Relaxed structures: K2RuBr6

In K2RuBr6, one Br atom in 24 was replaced by S, Cl or Se. All runs used one cell of 36 atoms, in which the atoms and the lattice relaxed.

S substituting for Br in K2RuBr6 (Fm-3m), 1 in 24, spin-polarized, relaxed in r2SCAN:
{"group": "P4mm", "cell": {"a": 10.75, "c": 9.538}, "sites": [["Br", "1a", 0, 0, 0.2653], ["Br", "1a", 0, 0, 0.7526], ["Br", "1b", 0.5, 0.5, 0.2359], ["Br", "2c", 0, 0.5, 0.2501], ["Br", "2c", 0, 0.5, 0.7619], ["Br", "4e", 0, 0.2339, 0.0089], ["Br", "4e", 0, 0.2663, 0.5039], ["Br", "4f", 0.2354, 0.5, 0.5098], ["Br", "4f", 0.2661, 0.5, 0.979], ["K", "4d", 0.2404, 0.2404, 0.7527], ["K", "4d", 0.2658, 0.2658, 0.2472], ["Ru", "1a", 0, 0, 0.0122], ["Ru", "1b", 0.5, 0.5, 0.9535], ["Ru", "2c", 0, 0.5, 0.5078], ["S", "1b", 0.5, 0.5, 0.7353]]}

S substituting for Br in K2RuBr6 (Fm-3m), 1 in 24, spin-polarized, relaxed in PBEsol (doubtful):
{"group": "P4mm", "cell": {"a": 10.373, "c": 9.63}, "sites": [["Br", "1a", 0, 0, 0.2713], ["Br", "1a", 0, 0, 0.7618], ["Br", "1b", 0.5, 0.5, 0.2115], ["Br", "2c", 0, 0.5, 0.2598], ["Br", "2c", 0, 0.5, 0.7697], ["Br", "4e", 0, 0.2386, 0.0164], ["Br", "4e", 0, 0.2621, 0.5124], ["Br", "4f", 0.2404, 0.5, 0.513], ["Br", "4f", 0.2652, 0.5, 0.9581], ["K", "4d", 0.2351, 0.2351, 0.7547], ["K", "4d", 0.2628, 0.2628, 0.2495], ["Ru", "1a", 0, 0, 0.0191], ["Ru", "1b", 0.5, 0.5, 0.9193], ["Ru", "2c", 0, 0.5, 0.5189], ["S", "1b", 0.5, 0.5, 0.7036]]}

Cl substituting for Br in K2RuBr6 (Fm-3m), 1 in 24, spin-polarized, relaxed in r2SCAN:
{"group": "P4mm", "cell": {"a": 10.328, "c": 10.349}, "sites": [["Br", "1a", 0, 0, 0.2415], ["Br", "1a", 0, 0, 0.7587], ["Br", "1b", 0.5, 0.5, 0.2356], ["Br", "2c", 0, 0.5, 0.259], ["Br", "2c", 0, 0.5, 0.7423], ["Br", "4e", 0, 0.2404, 0], ["Br", "4e", 0, 0.2604, 0.5005], ["Br", "4f", 0.2424, 0.5, 0.5016], ["Br", "4f", 0.2582, 0.5, 0.9971], ["Cl", "1b", 0.5, 0.5, 0.7713], ["K", "4d", 0.2522, 0.2522, 0.2461], ["K", "4d", 0.2557, 0.2557, 0.7527], ["Ru", "1a", 0, 0, 0.9997], ["Ru", "1b", 0.5, 0.5, 0.9967], ["Ru", "2c", 0, 0.5, 0.501]]}

Cl substituting for Br in K2RuBr6 (Fm-3m), 1 in 24, spin-polarized, relaxed in PBEsol:
{"group": "P4mm", "cell": {"a": 10.162, "c": 10.128}, "sites": [["Br", "1a", 0, 0, 0.2431], ["Br", "1a", 0, 0, 0.7561], ["Br", "1b", 0.5, 0.5, 0.2403], ["Br", "2c", 0, 0.5, 0.2572], ["Br", "2c", 0, 0.5, 0.7441], ["Br", "4e", 0, 0.2429, 0.9997], ["Br", "4e", 0, 0.2572, 0.5004], ["Br", "4f", 0.2433, 0.5, 0.5014], ["Br", "4f", 0.2572, 0.5, 0.9972], ["Cl", "1b", 0.5, 0.5, 0.7671], ["K", "4d", 0.2497, 0.2497, 0.2499], ["K", "4d", 0.2537, 0.2537, 0.7496], ["Ru", "1a", 0, 0, 0.9991], ["Ru", "1b", 0.5, 0.5, 0.9971], ["Ru", "2c", 0, 0.5, 0.5009]]}

Se substituting for Br in K2RuBr6 (Fm-3m), 1 in 24, spin-polarized, relaxed in r2SCAN:
{"group": "P4mm", "cell": {"a": 10.752, "c": 9.506}, "sites": [["Br", "1a", 0, 0, 0.2712], ["Br", "1a", 0, 0, 0.7566], ["Br", "1b", 0.5, 0.5, 0.2282], ["Br", "2c", 0, 0.5, 0.253], ["Br", "2c", 0, 0.5, 0.7683], ["Br", "4e", 0, 0.2339, 0.0136], ["Br", "4e", 0, 0.2666, 0.5086], ["Br", "4f", 0.2351, 0.5, 0.5101], ["Br", "4f", 0.2679, 0.5, 0.9698], ["K", "4d", 0.2358, 0.2358, 0.7551], ["K", "4d", 0.2668, 0.2668, 0.2453], ["Ru", "1a", 0, 0, 0.0178], ["Ru", "1b", 0.5, 0.5, 0.9385], ["Ru", "2c", 0, 0.5, 0.5143], ["Se", "1b", 0.5, 0.5, 0.7065]]}

Se substituting for Br in K2RuBr6 (Fm-3m), 1 in 24, spin-polarized, relaxed in PBEsol:
{"group": "P4mm", "cell": {"a": 10.402, "c": 9.6}, "sites": [["Br", "1a", 0, 0, 0.2728], ["Br", "1a", 0, 0, 0.7618], ["Br", "1b", 0.5, 0.5, 0.2121], ["Br", "2c", 0, 0.5, 0.2595], ["Br", "2c", 0, 0.5, 0.7709], ["Br", "4e", 0, 0.2381, 0.0172], ["Br", "4e", 0, 0.2627, 0.5131], ["Br", "4f", 0.2398, 0.5, 0.5118], ["Br", "4f", 0.2652, 0.5, 0.9592], ["K", "4d", 0.2333, 0.2333, 0.7572], ["K", "4d", 0.2629, 0.2629, 0.2466], ["Ru", "1a", 0, 0, 0.0201], ["Ru", "1b", 0.5, 0.5, 0.9215], ["Ru", "2c", 0, 0.5, 0.5197], ["Se", "1b", 0.5, 0.5, 0.6909]]}
